Relaxed structures: P63/mmc Zr2InN(0001) on Fm-3m CaF2(111)

4 cells of Zr2InN(0001) on 3 of CaF2(111), with [2-1-10] along [1-21]; the film is strained by +1.1% and +1.1% in the plane and −1.0% along its normal. The learned potential PET-MAD placed the film on the substrate, for up to three pairs of terminations. DFT then relaxed up to 6 Å on each side of the interface, with the rest of the substrate held and the rest of the film rigid, and the same atoms of each slab alone.

The interface (18 Ca, 36 F, 8 In, 8 N and 16 Zr atoms), relaxed in r2SCAN+rVV10:
86
Lattice="0 6.6465 0 -5.7561 -3.3233 0 0 0 46.08" pbc="T T F"
F -5.752 -3.321 7.074
F -3.833 0.002 7.074
F -1.914 3.325 7.074
Ca -5.754 1.106 7.883
Ca -1.917 1.106 7.883
Ca -3.835 4.429 7.883
F -5.752 -1.108 8.674
F -3.833 2.216 8.674
F -1.914 5.539 8.674
F -1.918 1.107 10.216
F -3.837 4.431 10.216
F 0 4.43 10.216
Ca -1.922 -1.108 11
Ca -3.841 2.215 11
Ca -0.004 2.215 11
F -3.837 -0.002 11.789
F -1.919 3.322 11.789
F 0 6.645 11.789
F -1.919 -1.108 13.36
F -3.837 2.216 13.36
F 0 2.215 13.36
Ca -3.837 0 14.143
Ca 0 0 14.143
Ca -1.919 3.323 14.143
F -3.837 -2.216 14.926
F -1.919 1.108 14.926
F 0 4.431 14.926
F -3.837 0 16.493
F 0 0 16.493
F -1.919 3.323 16.493
Ca -3.837 -2.216 17.276
Ca -1.919 1.108 17.276
Ca 0 4.431 17.276
F -1.919 -1.108 18.06
F -3.837 2.216 18.06
F 0 2.215 18.06
F -1.928 1.109 19.63
F -3.826 4.432 19.627
F -0.004 4.427 19.596
Ca -3.847 2.214 20.399
Ca -0.002 2.216 20.401
Ca -1.908 5.539 20.4
F -5.748 3.319 21.137
F -3.884 -0.002 21.169
F -1.882 3.321 21.179
F -2.031 -0.869 22.735
F -3.714 2.414 22.752
F -0.008 1.921 22.927
F -0.009 4.361 22.944
Ca -3.93 -0.01 23.488
Ca -5.753 3.134 23.467
Ca -1.832 3.307 23.494
F -2.463 1.252 24.715
F -3.312 4.612 24.662
Zr -2.932 1.337 26.811
Zr -3.009 4.645 26.773
Zr -0.052 3.027 27.027
Zr -0.06 6.281 27.073
N -2.027 -0.33 28.137
N -4.838 -1.984 28.185
N -4.82 1.326 28.201
N -2.016 2.999 28.161
Zr -3.885 -0.328 29.364
Zr -1.042 1.338 29.377
Zr -3.884 3.002 29.369
Zr -1.059 4.658 29.383
In -2.953 1.336 31.833
In -0.075 2.997 31.833
In -2.953 4.659 31.833
In -0.075 6.32 31.833
Zr -3.914 -0.324 34.281
Zr -1.036 1.338 34.281
Zr -3.914 2.999 34.281
Zr -1.036 4.661 34.281
N -4.874 -1.986 35.531
N -1.996 -0.325 35.531
N -4.874 1.337 35.531
N -1.996 2.998 35.531
Zr -2.958 1.337 36.738
Zr -0.08 2.998 36.738
Zr -2.958 4.66 36.738
Zr -0.08 6.322 36.738
In -3.907 -0.327 39.215
In -1.029 1.335 39.215
In -3.907 2.996 39.215
In -1.029 4.658 39.215

The strained slab of P63/mmc Zr2InN(0001) alone (8 In, 8 N and 16 Zr atoms), relaxed in r2SCAN+rVV10:
32
Lattice="0 6.6465 0 -5.7561 -3.3233 0 0 0 25.6" pbc="T T F"
Zr -5.716 -2.67 6.673
Zr -2.838 -1.008 6.673
Zr -5.716 0.653 6.673
Zr -2.838 2.315 6.673
N -4.754 -1.002 7.898
N -1.876 0.66 7.898
N -4.754 2.322 7.898
N -1.876 3.983 7.898
Zr -3.792 0.664 9.104
Zr -0.914 2.326 9.104
Zr -3.792 3.987 9.104
Zr -0.914 5.649 9.104
In -5.712 -2.662 11.564
In -2.834 -1 11.564
In -5.712 0.661 11.564
In -2.834 2.323 11.564
Zr -3.795 0.663 14.013
Zr -0.917 2.325 14.013
Zr -3.795 3.987 14.013
Zr -0.917 5.648 14.013
N -4.756 -0.999 15.262
N -1.878 0.663 15.262
N -4.756 2.324 15.262
N -1.878 3.986 15.262
Zr -5.717 -2.661 16.47
Zr -2.839 -0.999 16.47
Zr -5.717 0.663 16.47
Zr -2.839 2.324 16.47
In -3.789 0.66 18.946
In -0.911 2.322 18.946
In -3.789 3.984 18.946
In -0.911 5.645 18.946

The interface (18 Ca, 36 F, 8 In, 8 N and 16 Zr atoms), relaxed in r2SCAN+rVV10:
86
Lattice="0 6.6465 0 -5.7561 -3.3233 0 0 0 46.08" pbc="T T F"
F -5.752 -3.321 6.933
F -3.833 0.002 6.933
F -1.914 3.325 6.933
Ca -5.754 1.106 7.742
Ca -1.917 1.106 7.742
Ca -3.835 4.429 7.742
F -5.752 -1.108 8.533
F -3.833 2.216 8.533
F -1.914 5.539 8.533
F -1.918 1.107 10.075
F -3.837 4.431 10.075
F 0 4.43 10.075
Ca -1.922 -1.108 10.859
Ca -3.841 2.215 10.859
Ca -0.004 2.215 10.859
F -3.837 -0.002 11.648
F -1.919 3.322 11.648
F 0 6.645 11.648
F -1.919 -1.108 13.219
F -3.837 2.216 13.219
F 0 2.215 13.219
Ca -3.837 0 14.002
Ca 0 0 14.002
Ca -1.919 3.323 14.002
F -3.837 -2.216 14.785
F -1.919 1.108 14.785
F 0 4.431 14.785
F -3.837 0 16.352
F 0 0 16.352
F -1.919 3.323 16.352
Ca -3.837 -2.216 17.135
Ca -1.919 1.108 17.135
Ca 0 4.431 17.135
F -1.919 -1.108 17.919
F -3.837 2.216 17.919
F 0 2.215 17.919
F -3.835 -2.213 19.475
F -5.751 1.111 19.497
F -1.915 1.109 19.476
Ca -5.753 -1.097 20.265
Ca -3.838 2.215 20.263
Ca -1.908 5.536 20.265
F -5.751 -3.279 21.05
F -3.798 -0.019 21.049
F -1.946 3.309 21.047
F -3.91 2.169 22.593
F -0.001 2.333 22.605
F -1.815 5.488 22.606
Ca -5.747 -3.282 23.379
Ca -3.799 -0.009 23.38
Ca -1.944 3.308 23.388
F -3.835 -2.209 23.989
F -1.912 1.107 24.025
F -5.704 1.14 24.467
In -5.605 1.189 26.84
In -5.605 -2.125 26.928
In -2.765 -0.495 26.933
In -2.736 2.883 26.929
Zr -3.698 -2.131 29.413
Zr -0.82 -0.47 29.356
Zr -3.696 1.2 29.358
Zr -0.816 2.859 29.367
N -4.655 -0.464 30.616
N -1.778 1.192 30.611
N -4.662 2.847 30.617
N -1.776 4.519 30.616
Zr -5.618 -2.133 31.839
Zr -2.74 -0.471 31.839
Zr -5.618 1.19 31.839
Zr -2.74 2.852 31.839
In -3.694 -2.132 34.286
In -0.816 -0.47 34.286
In -3.694 1.191 34.286
In -0.816 2.853 34.286
Zr -5.609 -2.139 36.739
Zr -2.731 -0.477 36.739
Zr -5.609 1.185 36.739
Zr -2.731 2.846 36.739
N -4.649 -0.477 37.918
N -1.771 1.184 37.918
N -4.649 2.846 37.918
N -1.771 4.508 37.918
Zr -3.689 1.182 39.196
Zr -0.811 2.843 39.196
Zr -3.689 4.505 39.196
Zr -0.811 6.166 39.196

The strained slab of P63/mmc Zr2InN(0001) alone (8 In, 8 N and 16 Zr atoms), relaxed in r2SCAN+rVV10:
32
Lattice="0 6.6465 0 -5.7561 -3.3233 0 0 0 25.6" pbc="T T F"
In -5.584 -2.102 6.644
In -2.706 -0.441 6.644
In -5.584 1.221 6.644
In -2.706 2.883 6.644
Zr -3.671 -2.105 9.118
Zr -0.793 -0.444 9.118
Zr -3.671 1.218 9.118
Zr -0.793 2.879 9.118
N -4.633 -0.448 10.371
N -1.755 1.214 10.371
N -4.633 2.875 10.371
N -1.755 4.537 10.371
Zr -5.594 -2.112 11.589
Zr -2.716 -0.451 11.589
Zr -5.594 1.211 11.589
Zr -2.716 2.872 11.589
In -3.671 -2.111 14.035
In -0.793 -0.45 14.035
In -3.671 1.212 14.035
In -0.793 2.873 14.035
Zr -5.585 -2.118 16.488
Zr -2.707 -0.456 16.488
Zr -5.585 1.205 16.488
Zr -2.707 2.867 16.488
N -4.625 -0.457 17.668
N -1.747 1.205 17.668
N -4.625 2.866 17.668
N -1.747 4.528 17.668
Zr -3.666 1.202 18.946
Zr -0.787 2.864 18.946
Zr -3.666 4.525 18.946
Zr -0.787 6.187 18.946
